Relaxed structures from a DFT study of N on O's site in amorphous In-Ga-Zn oxide (In:Ga:Zn = 2:3:1)

They can include metastable forms and reference structures, such as a clean host or a free molecule. Learned potentials proposed many of the starting structures, and made any amorphous part.

A periodic cell (Ga36In24NO101Zn12, charge -1), relaxed in HSE06:
174
Lattice="13.0269 0 0 0 13.0269 0 0 0 13.0269" pbc="T T T"
O 0.748 0.594 0.041
O 9.535 1.725 0.035
O 6.598 6.466 0.141
Ga 3.814 9.641 0.104
Ga 9.552 8.768 0.186
O 11.247 9.623 0.375
O 3.19 7.903 0.477
O 5.444 10.513 0.525
Ga 9.943 0.046 0.57
O 3.236 0.078 0.666
Ga 1.903 11.852 0.847
O 8.459 12.064 0.907
Ga 4.796 12.226 1.069
In 4.451 3.783 1.171
Zn 6.758 9.163 1.201
O 6.102 2.397 1.312
In 9.991 3.374 1.314
O 12.059 2.927 1.405
O 2.533 3.035 1.423
Ga 12.605 4.789 1.406
O 0.574 6.392 1.352
In 12.735 0.939 1.843
O 3.293 10.843 1.813
O 9.297 8.134 1.887
O 0.381 11.759 1.876
Ga 6.59 6.228 1.963
O 10.801 0.328 2.199
O 10.846 5.175 2.178
Zn 3.849 7.373 2.198
In 12.347 10.01 2.182
O 5.851 7.894 2.416
O 5.922 12.829 2.418
O 8.161 5.537 2.537
Ga 7.523 11.873 2.498
O 8.672 2.546 2.738
O 5.353 4.995 2.656
Ga 6.804 1.549 2.846
Ga 9.716 6.53 2.802
O 2.881 5.938 3.015
O 0.879 8.973 2.993
O 7.443 10.084 2.957
Ga 1.753 3.062 3.059
O 0.502 4.398 3.165
O 1.038 1.368 3.36
In 1.048 6.875 3.366
O 10.704 10.19 3.401
Ga 9.073 9.296 3.582
In 2.6 10.229 3.624
O 8.026 0.114 3.717
O 3.582 8.428 3.836
In 9.891 1.145 4.015
Ga 4.079 5.032 4.036
O 12.157 6.605 4.037
Zn 5.528 9.216 4.017
In 7.958 4.044 4.103
O 6.232 2.671 4.207
O 3.214 3.388 4.228
In 11.804 4.551 4.332
O 9.521 7.633 4.315
O 4.598 10.828 4.634
O 11.328 2.516 4.664
O 9.803 4.85 4.895
O 1.42 11.271 4.861
In 1.108 0.276 5.144
Zn 11.447 7.937 5.107
O 3.324 0.504 5.25
Zn 10.871 11.022 5.166
O 7.163 5.494 5.308
O 8.716 10.169 5.392
O 1.615 7.086 5.524
O 8.556 2.349 5.572
O 4.328 5.879 5.643
Ga 3.379 7.729 5.579
Ga 4.651 12.334 5.621
N 10.141 12.734 5.634
Ga 3.217 2.272 5.692
Zn 8.999 6.359 5.934
O 5.261 8.28 5.88
In 8.124 12.262 5.94
O 6.241 0.153 6.003
O 11.959 9.61 6.021
O 1.429 2.137 6.139
In 6.604 2.209 6.233
Ga 6.199 6.663 6.285
In 10.235 3.207 6.404
O 12.85 12.545 6.524
O 12.194 4.413 6.621
O 2.88 9.292 6.564
In 0.908 10.273 6.603
O 10.705 7.165 6.758
O 4.548 2.733 6.891
O 7.741 7.57 6.883
Ga 7.943 9.34 6.895
Ga 11.231 0.131 7.11
O 2.01 4.594 7.1
Ga 4.68 9.75 7.071
O 6.493 10.441 7.093
Ga 0.607 3.394 7.173
Ga 1.474 6.354 7.19
O 4.28 11.653 7.41
In 4.036 4.884 7.663
O 11.023 1.833 7.759
O 9.457 4.67 7.757
O 5.893 5.792 7.908
In 10.995 8.875 7.886
O 3.102 6.804 7.987
O 8.118 12.641 8.114
O 7.086 2.786 8.209
In 11.278 5.751 8.172
O 9.153 9.699 8.278
O 1.456 11.381 8.286
O 0.187 6.766 8.388
Zn 6.208 11.877 8.469
O 12.799 9.504 8.619
O 11.182 11.992 8.644
O 2.894 0.992 8.695
Ga 4.519 1.965 8.698
Ga 3.07 12.15 8.709
O 4.785 8.994 8.811
O 0.44 2.914 8.925
Ga 8.237 4.038 8.952
O 5.601 0.622 9.173
Ga 12.883 11.549 9.205
O 4.142 3.621 9.345
Zn 11.166 2.594 9.506
O 10.712 7.421 9.527
Ga 3.595 7.75 9.48
In 9.279 11.474 9.47
In 7.597 1.157 9.588
Ga 6.38 6.406 9.558
Ga 1.456 1.591 9.666
Ga 0.344 8.077 9.704
O 9.203 2.705 9.935
O 11.536 4.714 9.955
O 0.383 0.163 10.11
O 7.177 7.986 10.071
O 7.623 5.231 10.216
Zn 9.102 8.347 10.25
O 2.096 8.613 10.16
O 6.747 10.893 10.182
O 4.652 6.426 10.331
Ga 5.893 9.319 10.3
O 3.292 11.456 10.333
O 10.079 10.066 10.855
Ga 1.965 10.38 10.853
O 0.067 10.715 10.909
O 8.565 12.802 10.909
In 0.192 3.921 11.04
O 1.75 5.394 11.064
O 11.907 2.231 11.242
O 1.881 2.562 11.196
In 3.474 4.217 11.184
O 7.08 2.297 11.374
In 11.263 6.322 11.371
O 12.943 7.613 11.423
O 4.688 8.829 11.596
Ga 12.539 0.611 11.705
Ga 8.817 2.76 11.75
Ga 11.504 10.605 11.865
Zn 8.093 5.838 12.144
O 9.552 7.28 12.068
In 7.33 11.554 12.129
O 4.325 2.612 12.339
Zn 4.868 6.929 12.321
O 11.255 12.415 12.372
Ga 5.902 1.698 12.609
O 9.16 4.318 12.636
O 12.318 4.996 12.588
In 1.525 6.748 12.626
O 5.844 12.925 12.639
O 2.171 10.42 12.653
O 7.963 9.584 12.792
Zn 2.507 1.711 12.934
O 3.903 5.313 12.896
